Relaxed structures: Fm-3m SnF3(111) on P63mc PbI2(0001) [4H polytype]

4 cells of SnF3(111) on 7 of PbI2(0001), with [1-10] along [5-4-10]; the film is strained by −1.5% and −1.5% in the plane and +1.4% along its normal. The learned potential PET-MAD placed the film on the substrate, for up to three pairs of terminations. DFT then relaxed up to 6 Å on each side of the interface, with the rest of the substrate held and the rest of the film rigid, and the same atoms of each slab alone.

The interface (96 F, 56 I, 28 Pb and 32 Sn atoms), relaxed in r2SCAN+rVV10:
212
Lattice="-2.2849 11.8724 0 -9.1394 -7.915 0 0 0 60.48" pbc="T T F"
I -9.142 -5.281 7.495
I -6.857 -1.323 7.495
I -2.287 -1.323 7.495
I -9.142 2.634 7.495
I -4.572 2.634 7.495
I -6.857 6.591 7.495
I -2.287 6.591 7.495
Pb -9.14 -2.643 9.38
Pb -4.57 -2.643 9.38
Pb -6.855 1.314 9.38
Pb -2.286 1.314 9.38
Pb -9.14 5.271 9.38
Pb -4.57 5.271 9.38
Pb -2.286 9.229 9.38
I -6.858 -3.962 11.258
I -9.143 -0.005 11.258
I -4.574 -0.005 11.258
I -0.004 -0.005 11.258
I -6.858 3.953 11.258
I -2.289 3.953 11.258
I -4.574 7.91 11.258
I -9.139 -2.638 14.586
I -4.57 -2.638 14.586
I -6.855 1.319 14.586
I -2.285 1.319 14.586
I -9.139 5.277 14.586
I -4.57 5.277 14.586
I -2.285 9.234 14.586
Pb -9.139 -5.277 16.468
Pb -6.855 -1.319 16.468
Pb -2.285 -1.319 16.468
Pb -9.139 2.638 16.468
Pb -4.57 2.638 16.468
Pb -6.855 6.596 16.468
Pb -2.285 6.596 16.468
I -6.855 -3.958 18.349
I -9.139 0 18.349
I -4.57 0 18.349
I 0 0 18.349
I -6.855 3.958 18.349
I -2.285 3.958 18.349
I -4.57 7.915 18.349
I -9.139 -5.277 21.647
I -6.855 -1.319 21.647
I -2.285 -1.319 21.647
I -9.139 2.638 21.647
I -4.57 2.638 21.647
I -6.855 6.596 21.647
I -2.285 6.596 21.647
Pb -9.139 -2.638 23.529
Pb -4.57 -2.638 23.529
Pb -6.855 1.319 23.529
Pb -2.285 1.319 23.529
Pb -9.139 5.277 23.529
Pb -4.57 5.277 23.529
Pb -2.285 9.234 23.529
I -6.855 -3.958 25.41
I -9.139 0 25.41
I -4.57 0 25.41
I 0 0 25.41
I -6.855 3.958 25.41
I -2.285 3.958 25.41
I -4.57 7.915 25.41
I -4.573 -2.538 28.731
I -2.244 1.317 28.729
I -9.179 5.257 28.72
I -4.528 5.304 28.682
I -2.298 9.245 28.722
I -9.066 -2.657 28.76
I -6.885 1.307 28.752
Pb -4.573 2.683 30.522
Pb -6.866 6.654 30.493
Pb -2.246 -1.286 30.63
Pb -9.188 2.622 30.648
Pb -2.211 6.592 30.589
Pb -9.117 -5.319 30.66
Pb -6.869 -1.293 30.697
I -6.868 4.033 32.366
I -4.54 7.852 32.419
I -6.811 -3.99 32.499
I -4.528 0.07 32.503
I -2.3 3.975 32.463
I -9.152 0.012 32.552
I -2.287 11.865 32.56
F -6.706 -1.554 35.099
F -8.691 4.7 35.15
Sn -4.243 -2.865 35.21
Sn -4.845 2.841 35.211
F -2.646 8.464 35.269
F -2.652 1.972 35.392
F -3.192 4.43 35.811
F -2.326 -1.489 35.864
F -5.413 0.695 35.936
F -7.589 7.168 35.872
F -6.046 4.635 36.089
F -5.146 7.986 36.543
F -9.537 -4.267 36.69
Sn -7.823 5.34 36.724
Sn -6.605 -0.649 36.814
F -8.106 0.601 36.771
Sn -3.444 9.117 36.877
F -4.944 -1.913 37.007
Sn -2.234 3.111 36.974
F -4.245 2.671 37.282
F -11.018 2.295 37.379
F -7.189 -5.861 37.584
F -7.68 -2.077 37.645
F -8.055 3.597 37.69
F -1.732 1.542 38.009
F -2.925 7.591 38.009
F -6.836 6.018 38.268
F -2.421 4.255 38.525
F -4.348 9.857 38.487
F -6.015 -0.026 38.551
Sn -8.002 -4.05 38.84
Sn -9.079 1.931 38.791
Sn -3.356 -0.139 38.91
Sn -4.424 5.873 38.891
F -8.77 -5.767 40.212
F -6.038 -3.854 40.213
F -9.065 -2.444 40.203
F -4.201 -1.81 40.212
F -1.468 0.103 40.213
F -9.913 0.169 40.212
F -4.495 1.514 40.203
F -7.18 2.082 40.213
F -10.207 3.493 40.203
F -5.343 4.126 40.212
F -2.61 6.039 40.213
F -5.638 7.45 40.203
Sn -9.096 -7.321 41.385
Sn -4.526 -3.363 41.385
Sn -10.238 -1.384 41.385
Sn -5.669 2.573 41.385
F -5.704 -2.306 42.566
F -8.725 -0.895 42.555
F -5.995 1.023 42.563
F -1.134 1.651 42.566
F -4.155 3.063 42.555
F -6.846 3.63 42.566
F -9.867 5.041 42.555
F -1.425 4.98 42.563
F -7.137 6.959 42.563
F -2.277 7.588 42.566
F -5.298 8.999 42.555
F -2.567 10.916 42.563
Sn -6.811 -0.725 43.927
Sn -2.241 3.233 43.927
Sn -7.953 5.212 43.927
Sn -3.383 9.169 43.927
F -6.78 -5.082 45.285
F -9.465 -4.514 45.296
F -7.628 -2.469 45.294
F -2.21 -1.124 45.285
F -4.895 -0.556 45.296
F -7.922 0.854 45.285
F -10.607 1.422 45.296
F -3.058 1.488 45.294
F -8.77 3.467 45.294
F -3.353 4.812 45.285
F -6.038 5.38 45.296
F -4.201 7.424 45.294
Sn -7.954 -4.023 46.468
Sn -3.384 -0.065 46.468
Sn -9.096 1.913 46.468
Sn -4.526 5.871 46.468
F -8.28 -5.573 47.646
F -6.44 -3.533 47.637
F -9.131 -2.966 47.649
F -3.71 -1.616 47.646
F -9.422 0.363 47.646
F -1.87 0.424 47.637
F -4.562 0.992 47.649
F -7.583 2.403 47.637
F -10.274 2.971 47.649
F -4.852 4.32 47.646
F -3.013 6.361 47.637
F -5.704 6.928 47.649
Sn -4.605 -3.303 48.974
Sn -5.747 2.633 48.974
Sn -9.088 -7.358 49.092
Sn -10.231 -1.422 49.092
F -6.107 -1.426 49.161
F -7.25 4.51 49.161
F -3.234 2.429 49.761
F -4.376 8.366 49.761
F -6.222 -4.985 49.927
F -7.365 0.951 49.927
F -1.539 4.549 50.174
F -2.682 10.485 50.174
F -8.415 -1.608 50.704
F -9.557 4.328 50.704
Sn -6.721 -0.644 50.865
F -4.865 0.29 50.95
F -0.769 1.905 50.946
Sn -7.864 5.292 50.865
F -6.007 6.226 50.95
F -1.912 7.841 50.946
Sn -2.294 3.103 51.33
Sn -3.437 9.04 51.33
F -2.793 -1.561 51.51
F -3.935 4.375 51.51
F -5.554 -2.026 51.749
F -6.696 3.911 51.749
F -3.134 1.604 52.416
F -4.276 7.54 52.416
F -6.856 0.088 52.659
F -7.998 6.025 52.659
Sn -4.08 -0.411 52.804
Sn -5.222 5.526 52.804
F -1.641 3.884 52.937
F -2.784 9.82 52.937

The strained slab of Fm-3m SnF3(111) alone (96 F and 32 Sn atoms), relaxed in r2SCAN+rVV10:
128
Lattice="-2.2849 11.8724 0 -9.1394 -7.915 0 0 0 32" pbc="T T F"
F -6.64 -1.623 7.062
F -8.498 4.655 7.113
Sn -4.163 -2.898 7.2
Sn -4.922 2.944 7.182
F -2.704 2.078 7.32
F -2.726 8.42 7.293
F -5.522 0.758 7.761
F -3.268 4.481 7.845
F -2.32 -1.498 7.925
F -7.563 7.192 7.874
F -6 4.646 8.24
F -5.164 7.99 8.625
Sn -6.576 -0.644 8.732
Sn -7.828 5.366 8.744
F -9.627 -4.166 8.806
F -8.136 0.523 8.78
F -4.864 -1.86 8.913
Sn -3.434 9.099 8.925
Sn -2.312 3.124 8.966
F -4.322 2.622 9.205
F -10.989 2.262 9.4
F -7.251 -5.821 9.463
F -7.539 -2.108 9.653
F -8.121 3.639 9.727
F -1.778 1.53 9.945
F -2.914 7.564 10.042
F -6.933 6.068 10.321
F -5.931 0.033 10.432
F -4.311 9.846 10.544
F -2.608 4.186 10.567
Sn -7.991 -4.042 10.842
Sn -9.074 1.923 10.812
Sn -3.352 -0.149 10.937
Sn -4.435 5.868 10.92
F -8.77 -5.773 12.236
F -6.037 -3.861 12.238
F -9.064 -2.45 12.227
F -4.2 -1.816 12.236
F -1.467 0.097 12.238
F -9.912 0.163 12.236
F -4.494 1.508 12.227
F -7.179 2.076 12.238
F -10.206 3.486 12.227
F -5.342 4.12 12.236
F -2.61 6.033 12.238
F -5.637 7.444 12.227
Sn -9.095 -7.327 13.41
Sn -4.525 -3.369 13.41
Sn -10.238 -1.391 13.41
Sn -5.668 2.567 13.41
F -5.703 -2.312 14.591
F -8.724 -0.901 14.579
F -5.994 1.016 14.588
F -1.134 1.645 14.591
F -4.154 3.057 14.579
F -6.846 3.624 14.591
F -9.867 5.035 14.579
F -1.424 4.974 14.588
F -7.136 6.953 14.588
F -2.276 7.581 14.591
F -5.297 8.993 14.579
F -2.567 10.91 14.588
Sn -6.81 -0.731 15.952
Sn -2.24 3.227 15.952
Sn -7.952 5.205 15.952
Sn -3.383 9.163 15.952
F -6.779 -5.088 17.31
F -9.464 -4.52 17.32
F -7.627 -2.475 17.319
F -2.209 -1.13 17.31
F -4.894 -0.563 17.32
F -7.921 0.848 17.31
F -10.607 1.416 17.32
F -3.057 1.482 17.319
F -8.77 3.461 17.319
F -3.352 4.806 17.31
F -6.037 5.374 17.32
F -4.2 7.418 17.319
Sn -7.953 -4.029 18.492
Sn -3.383 -0.071 18.492
Sn -9.095 1.907 18.492
Sn -4.525 5.865 18.492
F -8.279 -5.579 19.67
F -6.439 -3.539 19.662
F -9.131 -2.972 19.673
F -3.709 -1.622 19.67
F -9.421 0.357 19.67
F -1.87 0.418 19.662
F -4.561 0.986 19.673
F -7.582 2.397 19.662
F -10.273 2.964 19.673
F -4.851 4.314 19.67
F -3.012 6.354 19.662
F -5.703 6.922 19.673
Sn -4.604 -3.309 20.998
Sn -5.746 2.627 20.998
Sn -9.087 -7.365 21.116
Sn -10.23 -1.428 21.116
F -6.106 -1.432 21.186
F -7.249 4.504 21.186
F -3.233 2.423 21.785
F -4.375 8.359 21.785
F -6.222 -4.991 21.951
F -7.364 0.945 21.951
F -1.538 4.543 22.198
F -2.681 10.479 22.198
F -8.414 -1.614 22.728
F -9.557 4.322 22.728
Sn -6.721 -0.651 22.89
Sn -7.863 5.286 22.89
F -4.864 0.284 22.974
F -0.769 1.899 22.97
F -6.006 6.22 22.974
F -1.911 7.835 22.97
Sn -2.293 3.097 23.354
Sn -3.436 9.034 23.354
F -2.792 -1.568 23.535
F -3.934 4.369 23.535
F -5.553 -2.032 23.774
F -6.696 3.904 23.774
F -3.133 1.598 24.441
F -4.276 7.534 24.441
F -6.855 0.082 24.683
F -7.997 6.018 24.683
Sn -4.079 -0.417 24.829
Sn -5.222 5.519 24.829
F -1.641 3.878 24.962
F -2.783 9.814 24.962
